Relaxed structures from a DFT study of these cases:
- a 2-atom Pt cluster on TiN(111), with a full layer of O in the places of the next N
- a single Pt adatom on TiN(111), with a full layer of O in the places of the next N
- a 3-atom Pt cluster on TiN(111), with a full layer of O in the places of the next N
- a 4-atom Pt cluster on TiN(111), with a full layer of O in the places of the next N
- a 5-atom Pt cluster on TiN(111), with a full layer of O in the places of the next N
- a 6-atom Pt cluster on TiN(111), with a full layer of O in the places of the next N

They can include metastable forms and reference structures, such as a clean host or a free molecule. Learned potentials proposed many of the starting structures, and made any amorphous part.

A slab (N36O24Pt2Ti48), relaxed in RPBE with the first 48 atoms held:
110
Lattice="10.3475 0 0 -5.1737 8.9612 0 0 0 27.7" pbc="T T F"
O 1.725 0 2
O 6.898 0 2
O -0.862 1.494 2
O 4.311 1.494 2
O 1.725 2.987 2
O 6.898 2.987 2
O -0.862 4.481 2
O 4.311 4.481 2
O -3.449 5.974 2
O 1.725 5.974 2
O -0.862 7.468 2
O 4.311 7.468 2
Ti 3.449 0 2.95
Ti 8.623 0 2.95
Ti 0.862 1.494 2.95
Ti 6.036 1.494 2.95
Ti -1.725 2.987 2.95
Ti 3.449 2.987 2.95
Ti 0.862 4.481 2.95
Ti 6.036 4.481 2.95
Ti -1.725 5.974 2.95
Ti 3.449 5.974 2.95
Ti -4.312 7.468 2.95
Ti 0.862 7.468 2.95
N 0 0 4.17
N 5.174 0 4.17
N 2.587 1.494 4.17
N 7.761 1.494 4.17
N 0 2.987 4.17
N 5.174 2.987 4.17
N -2.587 4.481 4.17
N 2.587 4.481 4.17
N 0 5.974 4.17
N 5.174 5.974 4.17
N -2.587 7.468 4.17
N 2.587 7.468 4.17
Ti 1.725 0 5.389
Ti 6.898 0 5.389
Ti -0.862 1.494 5.389
Ti 4.311 1.494 5.389
Ti 1.725 2.987 5.389
Ti 6.898 2.987 5.389
Ti -0.862 4.481 5.389
Ti 4.311 4.481 5.389
Ti -3.449 5.974 5.389
Ti 1.725 5.974 5.389
Ti -0.862 7.468 5.389
Ti 4.311 7.468 5.389
N 8.636 0.001 6.641
N 0.869 1.49 6.646
N 6.031 1.485 6.633
N -1.722 2.984 6.638
N 3.445 2.976 6.644
N 0.86 4.478 6.633
N 6.039 4.484 6.627
N -1.729 5.984 6.64
N 3.457 5.982 6.626
N -4.303 7.477 6.648
N 0.859 7.469 6.642
N 3.442 0 6.65
Ti 7.748 1.484 7.841
Ti 5.193 2.991 7.826
Ti 2.593 4.501 7.817
Ti -0.007 5.96 7.849
Ti 0.02 0.009 7.908
Ti 2.583 1.478 7.92
Ti 0.008 2.981 7.877
Ti -2.587 4.486 7.859
Ti 5.178 5.974 7.86
Ti -2.578 7.476 7.906
Ti 2.593 7.465 7.85
Ti -0.009 8.959 7.888
N -0.843 1.487 9.145
N 4.306 1.479 9.146
N 1.717 2.991 9.119
N 6.897 2.978 9.11
N -0.848 4.459 9.102
N 4.323 4.507 9.087
N 1.723 5.975 9.108
N 6.894 5.962 9.117
N 4.302 7.46 9.115
N 1.713 8.96 9.113
N 1.742 0.028 9.234
N -0.88 7.488 9.167
Ti 3.49 3.062 10.269
Ti -1.681 5.903 10.325
Ti 6.017 7.444 10.334
Ti 8.574 0.016 10.365
Ti 5.997 1.511 10.386
Ti 8.634 2.955 10.358
Ti 0.887 4.47 10.372
Ti 6.068 4.485 10.389
Ti 3.447 6.016 10.43
Ti 0.812 7.474 10.373
Ti 3.386 0.01 10.584
Ti 0.874 1.431 10.607
O 7.747 1.491 11.337
O 5.196 3.011 11.328
O 7.758 4.432 11.337
O 2.591 4.543 11.319
O 5.146 5.927 11.343
O 0.021 5.955 11.333
O 2.57 7.459 11.337
O 5.219 0.007 11.371
O 2.628 1.849 11.439
O 0.002 3.006 11.365
O 5.055 8.908 11.35
O -2.61 7.19 11.482
Pt 2.343 0.492 12.878
Pt -2.814 7.051 13.482

A slab (N36O24Pt2Ti48), relaxed in PBEsol with the first 48 atoms held:
110
Lattice="10.3475 0 0 -5.1737 8.9612 0 0 0 27.7" pbc="T T F"
O 1.725 0 2
O 6.898 0 2
O -0.862 1.494 2
O 4.311 1.494 2
O 1.725 2.987 2
O 6.898 2.987 2
O -0.862 4.481 2
O 4.311 4.481 2
O -3.449 5.974 2
O 1.725 5.974 2
O -0.862 7.468 2
O 4.311 7.468 2
Ti 3.449 0 2.95
Ti 8.623 0 2.95
Ti 0.862 1.494 2.95
Ti 6.036 1.494 2.95
Ti -1.725 2.987 2.95
Ti 3.449 2.987 2.95
Ti 0.862 4.481 2.95
Ti 6.036 4.481 2.95
Ti -1.725 5.974 2.95
Ti 3.449 5.974 2.95
Ti -4.312 7.468 2.95
Ti 0.862 7.468 2.95
N 0 0 4.17
N 5.174 0 4.17
N 2.587 1.494 4.17
N 7.761 1.494 4.17
N 0 2.987 4.17
N 5.174 2.987 4.17
N -2.587 4.481 4.17
N 2.587 4.481 4.17
N 0 5.974 4.17
N 5.174 5.974 4.17
N -2.587 7.468 4.17
N 2.587 7.468 4.17
Ti 1.725 0 5.389
Ti 6.898 0 5.389
Ti -0.862 1.494 5.389
Ti 4.311 1.494 5.389
Ti 1.725 2.987 5.389
Ti 6.898 2.987 5.389
Ti -0.862 4.481 5.389
Ti 4.311 4.481 5.389
Ti -3.449 5.974 5.389
Ti 1.725 5.974 5.389
Ti -0.862 7.468 5.389
Ti 4.311 7.468 5.389
N 3.441 0 6.605
N 8.635 0.001 6.595
N 0.869 1.49 6.6
N 6.029 1.486 6.587
N -1.721 2.983 6.59
N 3.445 2.977 6.597
N 0.86 4.478 6.588
N 6.039 4.483 6.582
N -1.729 5.983 6.594
N 3.456 5.983 6.581
N -4.304 7.477 6.6
N 0.858 7.469 6.593
Ti 2.593 4.5 7.743
Ti 0.018 0.008 7.826
Ti 2.582 1.483 7.838
Ti 7.747 1.488 7.765
Ti 0.004 2.983 7.798
Ti 5.19 2.989 7.753
Ti -2.585 4.481 7.776
Ti -0.005 5.965 7.774
Ti 5.177 5.974 7.779
Ti -2.582 7.476 7.832
Ti 2.591 7.465 7.773
Ti -0.007 8.959 7.803
N 6.883 0 9.005
N -0.847 1.488 9.035
N 4.306 1.481 9.036
N 1.72 2.989 9.015
N 6.9 2.979 9.002
N -0.843 4.451 8.991
N 4.324 4.509 8.981
N 1.724 5.977 9.001
N 6.892 5.965 9.008
N 4.306 7.462 9.01
N 1.734 0.026 9.115
N -0.877 7.488 9.053
Ti 8.567 0.018 10.23
Ti 5.999 1.512 10.248
Ti 8.635 2.955 10.227
Ti 3.495 3.073 10.156
Ti 0.892 4.466 10.231
Ti 6.069 4.493 10.24
Ti -1.661 5.879 10.182
Ti 0.814 7.474 10.242
Ti 6.011 7.457 10.227
Ti 3.446 6.019 10.277
Ti 3.409 0.017 10.391
Ti 0.885 1.44 10.451
O 5.211 0.009 11.205
O 7.743 1.495 11.17
O 0.003 3.004 11.193
O 5.198 3.015 11.159
O 7.76 4.44 11.173
O 2.596 4.542 11.152
O 5.146 5.926 11.173
O 0.023 5.954 11.168
O 2.568 7.463 11.168
O 5.042 8.918 11.177
O 2.638 1.853 11.281
O -2.588 7.194 11.26
Pt 2.239 0.453 12.591
Pt -2.992 7.042 13.16

A slab (N36O24Pt2Ti48, net moment 1.2 μB), relaxed in RPBE with the first 48 atoms held:
110
Lattice="10.3475 0 0 -5.1737 8.9612 0 0 0 27.7" pbc="T T F"
O 1.725 0 2
O 6.898 0 2
O -0.862 1.494 2
O 4.311 1.494 2
O 1.725 2.987 2
O 6.898 2.987 2
O -0.862 4.481 2
O 4.311 4.481 2
O -3.449 5.974 2
O 1.725 5.974 2
O -0.862 7.468 2
O 4.311 7.468 2
Ti 3.449 0 2.95
Ti 8.623 0 2.95
Ti 0.862 1.494 2.95
Ti 6.036 1.494 2.95
Ti -1.725 2.987 2.95
Ti 3.449 2.987 2.95
Ti 0.862 4.481 2.95
Ti 6.036 4.481 2.95
Ti -1.725 5.974 2.95
Ti 3.449 5.974 2.95
Ti -4.312 7.468 2.95
Ti 0.862 7.468 2.95
N 0 0 4.17
N 5.174 0 4.17
N 2.587 1.494 4.17
N 7.761 1.494 4.17
N 0 2.987 4.17
N 5.174 2.987 4.17
N -2.587 4.481 4.17
N 2.587 4.481 4.17
N 0 5.974 4.17
N 5.174 5.974 4.17
N -2.587 7.468 4.17
N 2.587 7.468 4.17
Ti 1.725 0 5.389
Ti 6.898 0 5.389
Ti -0.862 1.494 5.389
Ti 4.311 1.494 5.389
Ti 1.725 2.987 5.389
Ti 6.898 2.987 5.389
Ti -0.862 4.481 5.389
Ti 4.311 4.481 5.389
Ti -3.449 5.974 5.389
Ti 1.725 5.974 5.389
Ti -0.862 7.468 5.389
Ti 4.311 7.468 5.389
N 0.861 1.501 6.632
N 6.042 1.488 6.625
N -1.722 2.994 6.641
N 3.446 2.993 6.645
N 0.868 4.486 6.645
N 6.031 4.486 6.632
N -1.719 5.974 6.637
N 3.442 5.972 6.645
N 0.868 7.459 6.647
N 6.029 7.469 6.641
N -1.723 8.954 6.625
N 3.447 8.957 6.637
Ti 5.169 0.008 7.847
Ti 2.585 1.47 7.828
Ti 5.196 2.977 7.828
Ti -0.005 0.024 7.851
Ti 7.757 1.493 7.862
Ti 0.01 2.995 7.879
Ti 2.58 4.491 7.909
Ti 7.742 4.497 7.851
Ti -0.002 5.957 7.887
Ti 5.162 5.97 7.879
Ti -2.584 7.471 7.862
Ti 2.603 7.462 7.886
N 1.726 0.003 9.114
N 6.894 0.011 9.112
N -0.858 1.5 9.114
N 4.325 1.471 9.095
N 1.715 2.994 9.13
N 6.895 2.987 9.114
N 4.311 4.492 9.129
N 6.89 5.973 9.114
N -0.87 7.478 9.112
N -0.843 4.489 9.151
N 1.741 5.943 9.223
N 4.295 7.455 9.15
Ti 3.485 2.925 10.259
Ti -1.711 3.009 10.334
Ti 0.851 7.488 10.32
Ti 6.01 7.467 10.335
Ti 8.662 0.032 10.384
Ti 0.887 1.499 10.36
Ti 6.064 1.49 10.43
Ti 6.019 4.462 10.361
Ti -1.772 5.956 10.383
Ti -1.736 8.935 10.429
Ti 0.865 4.531 10.642
Ti 3.406 5.998 10.632
O 0.004 0.013 11.338
O 5.155 0.033 11.341
O 2.598 1.462 11.325
O 7.757 1.512 11.339
O 5.196 2.961 11.325
O 7.747 4.484 11.338
O -0.105 6.058 11.344
O -2.601 7.48 11.339
O 2.568 7.6 11.344
O 0.008 2.975 11.368
O 2.708 4.276 11.408
O 5.18 5.96 11.368
Pt 2.127 5.264 13.051
Pt 1.492 6.335 15.067

A slab (N36O24Pt2Ti48, net moment 0.9 μB), relaxed in PBEsol with the first 48 atoms held:
110
Lattice="10.3475 0 0 -5.1737 8.9612 0 0 0 27.7" pbc="T T F"
O 1.725 0 2
O 6.898 0 2
O -0.862 1.494 2
O 4.311 1.494 2
O 1.725 2.987 2
O 6.898 2.987 2
O -0.862 4.481 2
O 4.311 4.481 2
O -3.449 5.974 2
O 1.725 5.974 2
O -0.862 7.468 2
O 4.311 7.468 2
Ti 3.449 0 2.95
Ti 8.623 0 2.95
Ti 0.862 1.494 2.95
Ti 6.036 1.494 2.95
Ti -1.725 2.987 2.95
Ti 3.449 2.987 2.95
Ti 0.862 4.481 2.95
Ti 6.036 4.481 2.95
Ti -1.725 5.974 2.95
Ti 3.449 5.974 2.95
Ti -4.312 7.468 2.95
Ti 0.862 7.468 2.95
N 0 0 4.17
N 5.174 0 4.17
N 2.587 1.494 4.17
N 7.761 1.494 4.17
N 0 2.987 4.17
N 5.174 2.987 4.17
N -2.587 4.481 4.17
N 2.587 4.481 4.17
N 0 5.974 4.17
N 5.174 5.974 4.17
N -2.587 7.468 4.17
N 2.587 7.468 4.17
Ti 1.725 0 5.389
Ti 6.898 0 5.389
Ti -0.862 1.494 5.389
Ti 4.311 1.494 5.389
Ti 1.725 2.987 5.389
Ti 6.898 2.987 5.389
Ti -0.862 4.481 5.389
Ti 4.311 4.481 5.389
Ti -3.449 5.974 5.389
Ti 1.725 5.974 5.389
Ti -0.862 7.468 5.389
Ti 4.311 7.468 5.389
N 0.862 1.501 6.586
N 6.042 1.488 6.579
N -1.721 2.994 6.592
N 3.446 2.993 6.596
N 0.869 4.487 6.6
N 6.029 4.485 6.586
N -1.72 5.974 6.592
N 3.441 5.972 6.6
N 0.868 7.459 6.6
N 6.028 7.468 6.592
N -1.723 8.953 6.579
N 3.447 8.957 6.592
Ti 0.001 0.021 7.772
Ti 5.171 0.005 7.768
Ti 2.588 1.472 7.752
Ti 7.76 1.497 7.776
Ti 0.006 2.995 7.793
Ti 5.192 2.975 7.752
Ti 2.584 4.485 7.825
Ti 7.742 4.49 7.772
Ti -0.002 5.962 7.808
Ti 5.164 5.973 7.793
Ti -2.589 7.47 7.777
Ti 2.598 7.464 7.808
N 1.724 0.001 9.003
N 6.893 0.007 9.004
N -0.856 1.504 9.004
N 4.327 1.468 8.986
N 1.717 2.994 9.022
N 6.898 2.988 9.003
N -0.847 4.488 9.038
N 4.31 4.491 9.022
N 6.886 5.974 9.004
N -0.865 7.476 9.004
N 4.298 7.458 9.038
N 1.74 5.948 9.106
Ti 3.491 2.914 10.148
Ti 8.668 0.042 10.249
Ti 0.893 1.507 10.225
Ti -1.708 3.011 10.21
Ti 6.009 4.461 10.225
Ti -1.784 5.956 10.249
Ti 0.854 7.482 10.234
Ti 6.007 7.465 10.21
Ti 6.066 1.485 10.263
Ti -1.732 8.931 10.263
Ti 0.879 4.528 10.459
Ti 3.4 5.984 10.459
O 0.01 0.015 11.168
O 5.158 0.027 11.17
O 2.6 1.458 11.155
O 7.761 1.513 11.165
O 0.007 2.974 11.191
O 5.198 2.958 11.155
O 2.716 4.258 11.24
O 7.743 4.479 11.168
O 5.182 5.962 11.191
O -0.129 6.058 11.163
O -2.604 7.477 11.165
O 2.579 7.621 11.163
Pt 2.055 5.4 12.695
Pt 1.386 6.557 14.603

A slab (N36O24Pt3Ti48), relaxed in r2SCAN+rVV10 with the first 48 atoms held:
111
Lattice="10.3475 0 0 -5.1737 8.9612 0 0 0 27.7" pbc="T T F"
O 1.725 0 2
O 6.898 0 2
O -0.862 1.494 2
O 4.311 1.494 2
O 1.725 2.987 2
O 6.898 2.987 2
O -0.862 4.481 2
O 4.311 4.481 2
O -3.449 5.974 2
O 1.725 5.974 2
O -0.862 7.468 2
O 4.311 7.468 2
Ti 3.449 0 2.95
Ti 8.623 0 2.95
Ti 0.862 1.494 2.95
Ti 6.036 1.494 2.95
Ti -1.725 2.987 2.95
Ti 3.449 2.987 2.95
Ti 0.862 4.481 2.95
Ti 6.036 4.481 2.95
Ti -1.725 5.974 2.95
Ti 3.449 5.974 2.95
Ti -4.312 7.468 2.95
Ti 0.862 7.468 2.95
N 0 0 4.17
N 5.174 0 4.17
N 2.587 1.494 4.17
N 7.761 1.494 4.17
N 0 2.987 4.17
N 5.174 2.987 4.17
N -2.587 4.481 4.17
N 2.587 4.481 4.17
N 0 5.974 4.17
N 5.174 5.974 4.17
N -2.587 7.468 4.17
N 2.587 7.468 4.17
Ti 1.725 0 5.389
Ti 6.898 0 5.389
Ti -0.862 1.494 5.389
Ti 4.311 1.494 5.389
Ti 1.725 2.987 5.389
Ti 6.898 2.987 5.389
Ti -0.862 4.481 5.389
Ti 4.311 4.481 5.389
Ti -3.449 5.974 5.389
Ti 1.725 5.974 5.389
Ti -0.862 7.468 5.389
Ti 4.311 7.468 5.389
N 3.45 0.001 6.606
N 8.628 0.01 6.611
N 0.86 1.495 6.615
N 6.043 1.495 6.606
N -1.722 2.986 6.615
N 3.445 2.985 6.604
N 0.859 4.474 6.615
N 6.036 4.482 6.606
N -1.725 5.969 6.604
N 3.451 5.98 6.598
N -4.314 7.474 6.606
N 0.866 7.472 6.598
Ti 0.003 0.01 7.838
Ti 5.184 0.002 7.814
Ti 2.587 1.494 7.823
Ti 7.768 1.501 7.837
Ti -0.006 2.976 7.847
Ti 5.169 2.985 7.793
Ti -2.587 4.481 7.823
Ti 2.602 4.489 7.785
Ti 0 5.991 7.785
Ti 5.17 5.984 7.814
Ti -2.587 7.462 7.793
Ti 2.591 7.474 7.811
N 4.296 1.497 9.038
N 4.309 4.477 9.043
N -3.439 5.963 9.038
N 1.732 5.988 9.035
N -0.864 7.464 9.043
N 4.311 7.455 9.047
N 1.714 8.954 9.047
N 1.716 0.015 9.07
N -0.851 1.513 9.122
N 1.731 2.982 9.058
N 6.916 2.987 9.07
N -0.87 4.483 9.058
Ti 5.97 1.492 10.241
Ti 6.068 7.41 10.242
Ti 3.43 8.927 10.211
Ti 3.441 2.993 10.286
Ti 0.891 4.53 10.262
Ti 6.03 4.46 10.272
Ti -1.715 5.97 10.285
Ti 3.47 5.99 10.31
Ti 0.865 7.494 10.311
Ti -1.74 8.945 10.272
Ti 0.847 1.48 10.447
Ti 8.619 2.967 10.448
O 2.629 1.487 11.245
O 5.169 2.991 11.224
O 0.071 3.109 11.173
O 2.598 4.494 11.209
O 7.734 4.514 11.245
O 0.006 5.99 11.209
O 5.172 5.955 11.218
O 2.572 7.443 11.227
O -2.581 7.465 11.224
O -0.015 8.951 11.218
O 7.638 1.443 11.276
O 5.191 8.83 11.276
Pt 0.224 0.962 13.026
Pt 8.481 2.169 13.026
Pt -0.262 2.534 14.832

A slab (N36O24Pt3Ti48), relaxed in r2SCAN+rVV10 with the first 48 atoms held:
111
Lattice="10.3475 0 0 -5.1737 8.9612 0 0 0 27.7" pbc="T T F"
O 1.725 0 2
O 6.898 0 2
O -0.862 1.494 2
O 4.311 1.494 2
O 1.725 2.987 2
O 6.898 2.987 2
O -0.862 4.481 2
O 4.311 4.481 2
O -3.449 5.974 2
O 1.725 5.974 2
O -0.862 7.468 2
O 4.311 7.468 2
Ti 3.449 0 2.95
Ti 8.623 0 2.95
Ti 0.862 1.494 2.95
Ti 6.036 1.494 2.95
Ti -1.725 2.987 2.95
Ti 3.449 2.987 2.95
Ti 0.862 4.481 2.95
Ti 6.036 4.481 2.95
Ti -1.725 5.974 2.95
Ti 3.449 5.974 2.95
Ti -4.312 7.468 2.95
Ti 0.862 7.468 2.95
N 0 0 4.17
N 5.174 0 4.17
N 2.587 1.494 4.17
N 7.761 1.494 4.17
N 0 2.987 4.17
N 5.174 2.987 4.17
N -2.587 4.481 4.17
N 2.587 4.481 4.17
N 0 5.974 4.17
N 5.174 5.974 4.17
N -2.587 7.468 4.17
N 2.587 7.468 4.17
Ti 1.725 0 5.389
Ti 6.898 0 5.389
Ti -0.862 1.494 5.389
Ti 4.311 1.494 5.389
Ti 1.725 2.987 5.389
Ti 6.898 2.987 5.389
Ti -0.862 4.481 5.389
Ti 4.311 4.481 5.389
Ti -3.449 5.974 5.389
Ti 1.725 5.974 5.389
Ti -0.862 7.468 5.389
Ti 4.311 7.468 5.389
N 0.858 1.487 6.605
N 6.041 1.491 6.603
N -1.725 2.987 6.606
N 3.448 2.985 6.606
N 0.867 4.482 6.604
N 6.032 4.485 6.605
N -1.73 5.975 6.597
N 3.449 5.976 6.614
N 0.87 7.467 6.615
N 6.025 7.467 6.611
N -1.73 8.959 6.597
N 3.449 8.957 6.614
Ti 5.16 0.009 7.782
Ti 2.581 1.483 7.813
Ti 7.76 1.49 7.824
Ti 0.007 2.988 7.791
Ti 5.18 2.982 7.792
Ti 2.587 4.479 7.823
Ti 7.755 4.487 7.813
Ti -0.014 5.961 7.782
Ti 5.164 5.973 7.837
Ti -2.593 7.465 7.809
Ti 2.6 7.465 7.846
Ti 5.164 8.958 7.836
N 1.736 0.005 9.047
N 4.315 1.492 9.043
N 1.729 3.001 9.037
N 6.903 2.971 9.037
N -0.858 4.481 9.043
N -3.437 5.968 9.047
N -0.88 7.467 9.033
N 6.9 0.007 9.057
N 9.477 1.477 9.07
N 4.303 4.496 9.07
N 1.726 5.965 9.057
N 4.289 7.467 9.123
Ti 0.894 1.552 10.241
Ti 6.068 4.422 10.238
Ti -4.273 7.467 10.207
Ti 3.425 0.013 10.316
Ti 6.034 1.484 10.285
Ti -1.705 2.98 10.268
Ti 3.47 2.994 10.267
Ti 0.86 4.492 10.285
Ti -1.75 5.963 10.317
Ti 0.806 7.468 10.251
Ti 3.469 5.981 10.453
Ti 3.469 8.953 10.452
O 5.156 0.001 11.208
O 2.603 1.499 11.218
O 7.745 1.531 11.246
O -0.001 2.992 11.223
O 5.173 2.979 11.223
O 2.571 4.441 11.246
O -2.569 4.473 11.218
O -0.018 5.971 11.208
O -2.557 7.467 11.227
O 2.444 7.466 11.172
O 0.105 0.082 11.276
O 5.279 5.891 11.276
Pt 4.237 6.26 13.029
Pt 4.235 8.674 13.028
Pt 3.122 7.467 14.837

A slab (N36O24Pt3Ti48), relaxed in r2SCAN+rVV10 with the first 48 atoms held:
111
Lattice="10.3475 0 0 -5.1737 8.9612 0 0 0 27.7" pbc="T T F"
O 1.725 0 2
O 6.898 0 2
O -0.862 1.494 2
O 4.311 1.494 2
O 1.725 2.987 2
O 6.898 2.987 2
O -0.862 4.481 2
O 4.311 4.481 2
O -3.449 5.974 2
O 1.725 5.974 2
O -0.862 7.468 2
O 4.311 7.468 2
Ti 3.449 0 2.95
Ti 8.623 0 2.95
Ti 0.862 1.494 2.95
Ti 6.036 1.494 2.95
Ti -1.725 2.987 2.95
Ti 3.449 2.987 2.95
Ti 0.862 4.481 2.95
Ti 6.036 4.481 2.95
Ti -1.725 5.974 2.95
Ti 3.449 5.974 2.95
Ti -4.312 7.468 2.95
Ti 0.862 7.468 2.95
N 0 0 4.17
N 5.174 0 4.17
N 2.587 1.494 4.17
N 7.761 1.494 4.17
N 0 2.987 4.17
N 5.174 2.987 4.17
N -2.587 4.481 4.17
N 2.587 4.481 4.17
N 0 5.974 4.17
N 5.174 5.974 4.17
N -2.587 7.468 4.17
N 2.587 7.468 4.17
Ti 1.725 0 5.389
Ti 6.898 0 5.389
Ti -0.862 1.494 5.389
Ti 4.311 1.494 5.389
Ti 1.725 2.987 5.389
Ti 6.898 2.987 5.389
Ti -0.862 4.481 5.389
Ti 4.311 4.481 5.389
Ti -3.449 5.974 5.389
Ti 1.725 5.974 5.389
Ti -0.862 7.468 5.389
Ti 4.311 7.468 5.389
N 3.449 0 6.606
N 0.864 1.499 6.598
N 6.035 1.488 6.604
N -1.721 2.991 6.598
N 3.446 2.993 6.606
N 0.867 4.489 6.612
N 6.037 4.48 6.606
N -1.718 5.975 6.606
N 3.446 5.976 6.615
N 0.865 7.466 6.615
N 6.031 7.464 6.604
N 3.445 8.954 6.615
Ti 0.015 0.006 7.784
Ti 2.582 1.501 7.814
Ti 7.758 1.51 7.784
Ti 0.002 2.991 7.811
Ti 5.173 2.978 7.793
Ti -2.578 4.48 7.814
Ti 2.591 4.488 7.836
Ti 0.005 5.981 7.836
Ti 5.172 5.974 7.825
Ti -2.595 7.462 7.793
Ti 2.579 7.454 7.848
Ti 0 8.96 7.825
N -0.854 1.508 9.034
N 4.322 1.481 9.037
N 1.723 2.974 9.047
N 6.897 2.983 9.044
N -0.874 4.473 9.047
N 6.882 5.977 9.037
N -3.452 8.958 9.044
N 6.89 0.002 9.059
N 4.301 4.495 9.071
N 1.736 5.993 9.124
N -0.844 7.466 9.071
N 4.317 7.461 9.059
Ti 8.651 0.049 10.249
Ti 3.484 2.931 10.239
Ti 0.843 4.447 10.206
Ti -1.791 5.976 10.238
Ti 0.885 1.508 10.317
Ti 6.047 1.493 10.284
Ti -1.723 3.014 10.317
Ti 6.021 4.467 10.268
Ti -4.317 7.477 10.284
Ti -1.73 8.941 10.268
Ti 3.435 5.962 10.459
Ti 0.859 7.45 10.46
O 0.011 0.014 11.208
O 5.148 0.031 11.246
O 2.584 1.475 11.218
O 7.767 1.51 11.208
O -0.015 2.962 11.228
O 5.179 2.984 11.223
O 7.746 4.469 11.218
O 5.214 5.967 11.246
O -2.593 7.471 11.223
O 2.656 7.588 11.177
O 2.605 4.35 11.274
O -0.123 5.925 11.274
Pt 2.798 5.422 13.035
Pt 0.709 6.628 13.035
Pt 2.289 6.951 14.869

A slab (N36O24Pt3Ti48), relaxed in r2SCAN+rVV10 with the first 48 atoms held:
111
Lattice="10.3475 0 0 -5.1737 8.9612 0 0 0 27.7" pbc="T T F"
O 1.725 0 2
O 6.898 0 2
O -0.862 1.494 2
O 4.311 1.494 2
O 1.725 2.987 2
O 6.898 2.987 2
O -0.862 4.481 2
O 4.311 4.481 2
O -3.449 5.974 2
O 1.725 5.974 2
O -0.862 7.468 2
O 4.311 7.468 2
Ti 3.449 0 2.95
Ti 8.623 0 2.95
Ti 0.862 1.494 2.95
Ti 6.036 1.494 2.95
Ti -1.725 2.987 2.95
Ti 3.449 2.987 2.95
Ti 0.862 4.481 2.95
Ti 6.036 4.481 2.95
Ti -1.725 5.974 2.95
Ti 3.449 5.974 2.95
Ti -4.312 7.468 2.95
Ti 0.862 7.468 2.95
N 0 0 4.17
N 5.174 0 4.17
N 2.587 1.494 4.17
N 7.761 1.494 4.17
N 0 2.987 4.17
N 5.174 2.987 4.17
N -2.587 4.481 4.17
N 2.587 4.481 4.17
N 0 5.974 4.17
N 5.174 5.974 4.17
N -2.587 7.468 4.17
N 2.587 7.468 4.17
Ti 1.725 0 5.389
Ti 6.898 0 5.389
Ti -0.862 1.494 5.389
Ti 4.311 1.494 5.389
Ti 1.725 2.987 5.389
Ti 6.898 2.987 5.389
Ti -0.862 4.481 5.389
Ti 4.311 4.481 5.389
Ti -3.449 5.974 5.389
Ti 1.725 5.974 5.389
Ti -0.862 7.468 5.389
Ti 4.311 7.468 5.389
N 3.452 0.004 6.603
N 8.618 0.016 6.603
N 0.851 1.506 6.604
N 6.046 1.501 6.608
N -1.726 2.99 6.617
N 3.428 2.988 6.596
N 0.851 4.475 6.609
N 6.049 4.475 6.619
N -1.726 5.96 6.619
N 3.444 5.974 6.604
N -4.299 7.447 6.597
N 0.872 7.486 6.596
Ti -5.156 8.93 7.739
Ti 5.182 0.022 7.805
Ti 2.562 1.495 7.796
Ti 5.128 2.981 7.766
Ti 2.564 4.485 7.805
Ti 0.028 6.01 7.767
Ti 5.17 5.962 7.794
Ti -2.575 7.465 7.795
Ti 2.599 7.492 7.795
Ti 7.769 1.53 7.89
Ti -0.036 2.998 7.892
Ti 7.775 4.453 7.887
N -0.82 1.42 8.983
N 6.787 2.974 9.004
N -0.794 4.57 9.006
N 1.733 5.981 9.05
N 4.324 7.455 9.03
N -3.445 8.944 9.03
N 6.912 0.022 9.05
N 4.301 1.49 9.051
N 1.698 2.989 9.053
N 4.301 4.478 9.051
N -3.448 5.971 9.054
N -0.856 7.476 9.05
Ti 8.668 0.055 10.242
Ti 0.795 1.476 10.238
Ti 0.919 7.534 10.247
Ti 6.148 1.528 10.299
Ti 3.365 2.97 10.251
Ti 0.767 4.392 10.316
Ti 6.034 4.406 10.307
Ti -1.66 5.936 10.306
Ti 6.05 7.439 10.281
Ti 3.475 0.013 10.362
Ti 3.42 5.958 10.359
O 7.815 4.383 10.95
O 5.164 0.013 11.217
O 2.576 1.46 11.201
O 2.578 4.495 11.218
O 5.147 5.977 11.197
O -2.577 7.491 11.198
O 2.621 7.462 11.2
O 5.189 8.931 11.211
O 7.847 1.448 11.282
O -0.006 2.88 11.283
O 5.039 2.943 11.294
O 0.109 6.072 11.289
Ti 8.533 3.132 12.15
Pt 6.213 3.376 12.914
Pt -0.846 5.264 12.903
Pt -2.201 3.828 14.463
